Relaxed point defects in Zr3Si2 (P4/mbm)

Each is one defect in a periodic cell, named by the atoms that it adds and removes. Nearby atoms may have rearranged, and its site needn't be the most stable one. Unless it was free, the lattice is the bulk crystal's, which may come from another functional.

Bi in place of one Zr atom (BiSi24Zr35), relaxed in PBEsol:
60
Lattice="7.0592 7.0592 0 -7.0592 7.0592 0 0 0 10.9581" pbc="T T T"
Bi 0 0 0
Si 0.914 2.803 0
Zr -3.53 3.53 0
Zr 3.53 3.53 0
Si -0.869 4.418 0
Si -4.256 6.145 0
Si 2.642 6.19 0
Zr 0 7.059 0
Si -2.642 7.928 0
Si 4.256 7.973 0
Si 0.869 9.701 0
Si -0.914 11.315 0
Zr -1.238 2.327 1.814
Zr 1.227 4.773 1.842
Zr -2.286 5.832 1.842
Zr 4.732 5.822 1.814
Zr -4.732 8.297 1.814
Zr 2.286 8.286 1.842
Zr -1.227 9.346 1.842
Zr 1.238 11.792 1.814
Zr 0 0 3.629
Si 0.869 2.654 3.647
Zr -3.53 3.53 3.645
Zr 3.53 3.53 3.645
Si -4.405 6.191 3.647
Si 4.405 7.928 3.647
Si -0.869 11.464 3.647
Si -0.866 4.384 3.658
Si 2.675 6.193 3.658
Zr 0 7.059 3.659
Si -2.675 7.925 3.658
Si 0.866 9.735 3.658
Zr -1.218 2.284 5.479
Zr 1.233 4.753 5.479
Zr -2.307 5.826 5.479
Zr 4.775 5.841 5.479
Zr -4.775 8.278 5.479
Zr 2.307 8.292 5.479
Zr -1.233 9.366 5.479
Zr 1.218 11.835 5.479
Zr 0 0 7.329
Si 0.869 2.654 7.311
Zr -3.53 3.53 7.314
Zr 3.53 3.53 7.314
Si -0.866 4.384 7.3
Si -4.405 6.191 7.311
Si 2.675 6.193 7.3
Zr 0 7.059 7.3
Si -2.675 7.925 7.3
Si 4.405 7.928 7.311
Si 0.866 9.735 7.3
Si -0.869 11.464 7.311
Zr -1.238 2.327 9.144
Zr 1.227 4.773 9.116
Zr -2.286 5.832 9.116
Zr 4.732 5.822 9.144
Zr -4.732 8.297 9.144
Zr 2.286 8.286 9.116
Zr -1.227 9.346 9.116
Zr 1.238 11.792 9.144

Bi in place of one Si atom (BiSi23Zr36), relaxed in PBEsol:
60
Lattice="7.0592 7.0592 0 -7.0592 7.0592 0 0 0 10.9581" pbc="T T T"
Si 0.868 2.663 0
Zr -3.532 3.541 0
Si -0.867 4.398 0
Si -4.402 6.187 0
Bi 2.625 6.155 0
Zr -7.047 7.057 0
Zr -0.09 7.092 0
Si -2.686 7.903 0
Si 4.506 8.036 0
Si 0.866 9.724 0
Zr -3.496 10.498 0
Si -0.865 11.455 0
Zr -2.303 5.82 1.831
Zr -4.768 8.286 1.831
Zr -1.23 9.358 1.825
Zr 1.227 11.816 1.832
Zr -1.212 2.317 1.858
Zr 1.161 4.691 1.915
Zr 4.837 5.842 1.875
Zr 2.312 8.367 1.875
Si 2.668 6.197 3.647
Si -2.667 7.922 3.647
Si 0.863 2.646 3.687
Zr -3.535 3.535 3.675
Si -0.884 4.392 3.687
Si -4.394 6.195 3.651
Zr -7.054 7.054 3.675
Zr -0.002 7.059 3.65
Si 4.399 7.929 3.665
Si 0.856 9.73 3.673
Zr -3.53 10.587 3.65
Si -0.859 11.445 3.673
Zr -1.236 2.293 5.479
Zr 1.237 4.767 5.479
Zr -2.31 5.843 5.479
Zr 4.757 5.827 5.479
Zr -4.746 8.279 5.479
Zr 2.297 8.286 5.479
Zr -1.242 9.347 5.479
Zr 1.237 11.826 5.479
Si 0.863 2.646 7.271
Zr -3.535 3.535 7.283
Si -0.884 4.392 7.271
Si -4.394 6.195 7.307
Si 2.668 6.197 7.311
Zr -7.054 7.054 7.283
Zr -0.002 7.059 7.308
Si -2.667 7.922 7.311
Si 4.399 7.929 7.293
Si 0.856 9.73 7.285
Zr -3.53 10.587 7.308
Si -0.859 11.445 7.285
Zr 1.161 4.691 9.043
Zr -1.212 2.317 9.1
Zr -2.303 5.82 9.127
Zr 4.837 5.842 9.083
Zr -4.768 8.286 9.127
Zr 2.312 8.367 9.083
Zr -1.23 9.358 9.133
Zr 1.227 11.816 9.127
